Relaxed structures: Nb8Pt

Films of Nb8Pt were cut with (100) or (110) faces. Each has the bulk's composition, and bare surfaces. The in-plane lattice was held at the bulk's, and all atoms relaxed.

Nb8Pt (I4/mmm), relaxed in PBEsol:
{"group": "I4/mmm", "cell": {"a": 9.653, "c": 3.324}, "sites": [["Nb", "8h", 0.1662, 0.1662, 0.5], ["Nb", "8i", 0, 0.3307, 0], ["Pt", "2a", 0, 0, 0]]}

The (100) surface of Nb8Pt (I4/mmm), 9.7 Å film, relaxed in r2SCAN:
18
Lattice="9.7244 0 0 0 3.3606 0 0 0 21.0958" pbc="T T F"
Nb 0 0 6.625
Nb 3.581 0 6.585
Nb 6.143 0 6.585
Nb 1.711 1.68 8.007
Nb 8.014 1.68 8.007
Pt 4.862 1.68 8.377
Nb 0 0 9.6
Nb 3.214 0 9.778
Nb 6.51 0 9.778
Nb 1.648 1.68 11.318
Nb 8.076 1.68 11.318
Nb 4.862 1.68 11.496
Pt 0 0 12.719
Nb 3.151 0 13.088
Nb 6.573 0 13.088
Nb 1.281 1.68 14.511
Nb 4.862 1.68 14.471
Nb 8.443 1.68 14.511

The (100) surface of Nb8Pt (I4/mmm), 9.7 Å film, relaxed in PBEsol:
18
Lattice="9.6531 0 0 0 3.3242 0 0 0 21.0958" pbc="T T F"
Nb 0 0 6.633
Nb 3.507 0 6.619
Nb 6.146 0 6.619
Nb 1.687 1.662 8.035
Nb 7.966 1.662 8.035
Pt 4.827 1.662 8.372
Nb 0 0 9.612
Nb 3.188 0 9.778
Nb 6.466 0 9.778
Nb 1.639 1.662 11.318
Nb 8.014 1.662 11.318
Nb 4.827 1.662 11.484
Pt 0 0 12.723
Nb 3.14 0 13.06
Nb 6.513 0 13.06
Nb 1.319 1.662 14.477
Nb 4.827 1.662 14.463
Nb 8.334 1.662 14.477

The (110) surface of Nb8Pt (I4/mmm), 13.7 Å film, relaxed in r2SCAN:
18
Lattice="7.0785 -0.0058 0 -0.7951 3.2652 0 0 0 24.3624" pbc="T T F"
Nb 0 0 6.498
Nb 4.482 1.091 6.569
Nb 1.801 2.168 6.569
Nb 2.196 0.535 8.75
Pt -0.398 1.633 8.736
Nb 4.087 2.725 8.75
Nb 4.479 1.091 11.019
Nb 1.804 2.169 11.019
Nb 0 0 11.052
Nb 2.202 0.536 13.344
Nb -0.398 1.633 13.311
Nb 4.082 2.723 13.344
Pt 0 0 15.627
Nb 4.484 1.092 15.613
Nb 1.799 2.167 15.613
Nb 2.199 0.535 17.793
Nb 4.085 2.724 17.793
Nb -0.398 1.633 17.865

The (110) surface of Nb8Pt (I4/mmm), 13.7 Å film, relaxed in PBEsol:
18
Lattice="7.0252 0 0 -0.7865 3.2298 0 0 0 24.3624" pbc="T T F"
Nb 0 0 6.548
Nb 4.446 1.083 6.603
Nb 1.793 2.147 6.603
Nb 2.182 0.531 8.777
Pt -0.393 1.615 8.773
Nb 4.057 2.699 8.777
Nb 4.443 1.082 11.029
Nb 1.795 2.148 11.029
Nb 0 0 11.061
Nb 2.189 0.533 13.333
Nb -0.393 1.615 13.302
Nb 4.05 2.697 13.333
Pt 0 0 15.589
Nb 4.45 1.084 15.586
Nb 1.789 2.146 15.586
Nb 2.186 0.532 17.76
Nb -0.393 1.615 17.814
Nb 4.053 2.698 17.76
